Relaxed structures: P3121 GaPO4(0001) on R-3c Ga2O3(0001)

2 cells of GaPO4(0001) on 2 of Ga2O3(0001), with [1-210] along [1-210]; the film is strained by +3.0% and +3.0% in the plane and −1.6% along its normal. The learned potential PET-MAD placed the film on the substrate, for up to three pairs of terminations. DFT then relaxed up to 6 Å on each side of the interface, with the rest of the substrate held and the rest of the film rigid, and the same atoms of each slab alone.

The interface (44 Ga, 96 O and 12 P atoms), relaxed in r2SCAN+rVV10:
152
Lattice="4.9855 0 0 0 8.6351 0 0 0 51.84" pbc="T T F"
Ga 0 2.878 6.538
Ga 2.492 7.196 6.538
O 1.554 0.06 6.672
O 4.154 1.317 6.673
O 1.766 2.94 6.671
O 4.047 4.377 6.672
O 1.662 5.634 6.673
O 4.259 7.258 6.671
Ga 2.492 1.438 7.561
Ga 4.984 5.756 7.561
Ga 4.985 0 7.915
Ga 2.492 4.318 7.915
O 3.268 0.106 8.911
O 0.952 1.434 8.912
O 3.258 2.776 8.911
O 0.775 4.424 8.911
O 3.445 5.751 8.912
O 0.765 7.094 8.911
Ga 4.985 2.879 9.768
Ga 2.492 7.196 9.768
Ga 2.493 1.44 10.331
Ga 0 5.757 10.331
O 4.229 1.568 11.162
O 1.513 2.878 11.162
O 4.229 4.188 11.162
O 1.736 5.886 11.162
O 4.005 7.196 11.162
O 1.736 8.506 11.162
Ga 0 0 11.986
Ga 2.493 4.318 11.986
Ga 0 2.878 12.574
Ga 2.493 7.196 12.574
O 3.473 0 13.399
O 0.756 1.31 13.399
O 3.249 3.008 13.399
O 0.98 4.318 13.399
O 3.249 5.628 13.399
O 0.756 7.325 13.399
Ga 2.493 1.439 14.223
Ga 0 5.757 14.223
Ga 0 0 14.811
Ga 2.493 4.318 14.811
O 1.736 0.129 15.636
O 4.005 1.439 15.636
O 1.736 2.749 15.636
O 4.229 4.447 15.636
O 1.513 5.757 15.636
O 4.229 7.067 15.636
Ga 0 2.878 16.46
Ga 2.493 7.196 16.46
Ga 2.493 1.439 17.048
Ga 0 5.757 17.048
O 3.469 2.88 17.848
O 0.758 1.567 17.856
O 0.766 4.195 17.864
O 3.247 5.898 17.88
O 0.981 7.2 17.871
O 3.247 8.507 17.889
Ga 0.013 0.004 18.682
Ga 2.494 4.319 18.682
Ga 4.984 2.861 19.252
Ga 2.487 7.24 19.324
O 3.986 4.305 20.027
O 1.487 0.026 20.145
O 4.205 1.326 20.075
O 1.698 3.026 20.107
O 1.721 5.686 20.142
O 4.266 7.303 20.124
Ga 4.948 5.657 20.886
Ga 2.502 1.536 21.012
Ga 4.879 0 21.458
Ga 2.488 4.424 21.544
O 3.221 0.241 22.252
O 3.243 2.898 22.299
O 0.798 4.541 22.326
O 3.555 5.794 22.253
O 0.9 1.415 22.392
Ga 4.97 2.964 22.866
O 0.611 7.502 22.915
Ga 1.897 0.101 23.46
Ga 4.428 6.323 23.742
O 3.016 7.223 24.632
O 0.176 2.977 24.689
O 2.211 0.778 25.177
O 0.017 5.446 25.232
P 0.45 4.054 25.733
P 2.96 8.23 25.825
O 1.945 4.156 26.081
O 4.374 8.6 26.266
O 4.681 3.663 27.013
O 2.16 7.637 26.987
Ga 2.941 3.711 27.541
Ga 0.479 7.98 27.61
O 2.277 2.132 28.185
O 4.741 6.426 28.19
O 0.5 0.555 28.961
O 2.947 4.867 28.968
P 1.398 1.73 29.38
P 3.866 6.024 29.387
O 0.465 2.875 29.811
O 2.958 7.192 29.811
O 2.303 1.321 30.553
O 4.796 5.639 30.553
Ga 0.471 4.069 31.198
Ga 2.964 8.386 31.198
O 2.167 4.294 31.828
O 4.66 8.611 31.828
O 4.419 3.484 32.59
O 1.926 7.802 32.59
P 2.958 3.702 33.002
P 0.465 8.02 33.002
O 2.419 2.329 33.42
O 4.911 6.646 33.42
O 0.342 0.365 34.176
O 2.834 4.683 34.176
Ga 1.389 1.718 34.807
Ga 3.882 6.036 34.807
O 0.358 3.071 35.456
O 2.851 7.389 35.456
O 2.426 1.124 36.193
O 4.918 5.442 36.193
P 0.477 4.067 36.617
P 2.97 8.385 36.617
O 1.948 4.234 37.017
O 4.44 8.552 37.017
O 4.674 3.526 37.814
O 2.181 7.843 37.814
Ga 2.967 3.683 38.431
Ga 0.475 8 38.431
O 2.25 2.127 39.052
O 4.742 6.445 39.052
O 0.509 0.526 39.844
O 3.002 4.843 39.844
P 1.385 1.717 40.248
P 3.878 6.034 40.248
O 0.494 2.865 40.745
O 2.991 7.193 40.7
O 2.314 1.294 41.397
O 4.801 5.625 41.402
Ga 0.429 4.106 42.129
Ga 2.931 8.36 42.109
O 4.629 0.123 42.784
O 2.094 4.347 42.837
O 4.256 3.087 43.343
O 1.845 7.706 43.39
P 0.385 7.718 43.889
Ga 0.241 1.628 44.022
O 1.996 2.15 44.005
P 2.731 3.533 43.995
O 4.71 6.425 44.02
O 0.287 0.13 45.069
O 2.966 4.149 45.287

The strained slab of P3121 GaPO4(0001) alone (12 Ga, 48 O and 12 P atoms), relaxed in r2SCAN+rVV10:
72
Lattice="4.9855 0 0 0 8.6351 0 0 0 34.56" pbc="T T F"
O 0.487 3.646 6.794
O 2.807 7.646 7.023
O 2.259 1.343 8.108
P 0.284 4.246 8.096
O 4.534 5.632 8.117
Ga 2.782 6.146 8.065
P 2.924 0.048 8.209
O 4.393 0.062 8.68
O 1.815 4.682 8.731
O 4.643 3.425 9.258
O 2.195 7.638 9.319
Ga 2.976 3.671 9.956
Ga 0.498 8.07 9.973
O 2.317 2.195 10.714
O 4.83 6.535 10.713
O 3.05 4.91 11.325
O 0.546 0.577 11.388
P 3.915 6.069 11.847
P 1.41 1.746 11.862
O 0.463 2.874 12.293
O 2.955 7.191 12.293
O 2.3 1.32 13.036
O 4.793 5.638 13.036
Ga 0.469 4.067 13.68
Ga 2.961 8.385 13.68
O 2.165 4.293 14.31
O 4.657 8.61 14.31
O 4.416 3.483 15.072
O 1.924 7.801 15.072
P 2.955 3.701 15.485
P 0.463 8.019 15.485
O 2.416 2.328 15.903
O 4.909 6.645 15.903
O 0.339 0.364 16.659
O 2.832 4.682 16.659
Ga 1.386 1.717 17.29
Ga 3.879 6.035 17.29
O 0.356 3.07 17.938
O 2.849 7.388 17.938
O 2.423 1.123 18.675
O 4.916 5.441 18.675
P 0.474 4.066 19.099
P 2.967 8.384 19.099
O 1.945 4.233 19.5
O 4.438 8.551 19.5
O 4.671 3.525 20.296
O 2.179 7.842 20.296
Ga 2.965 3.682 20.914
Ga 0.472 7.999 20.914
O 2.247 2.126 21.534
O 4.74 6.444 21.534
O 0.506 0.524 22.326
O 2.999 4.842 22.326
P 1.383 1.716 22.731
P 3.875 6.033 22.731
O 0.491 2.864 23.228
O 2.988 7.192 23.182
O 2.312 1.293 23.88
O 4.798 5.623 23.884
Ga 0.426 4.105 24.611
Ga 2.929 8.358 24.591
O 4.626 0.122 25.266
O 2.091 4.346 25.32
O 4.254 3.086 25.825
O 1.842 7.705 25.873
P 0.383 7.717 26.371
Ga 0.239 1.627 26.504
O 1.993 2.148 26.488
P 2.728 3.532 26.477
O 4.708 6.423 26.503
O 0.284 0.129 27.551
O 2.963 4.147 27.769
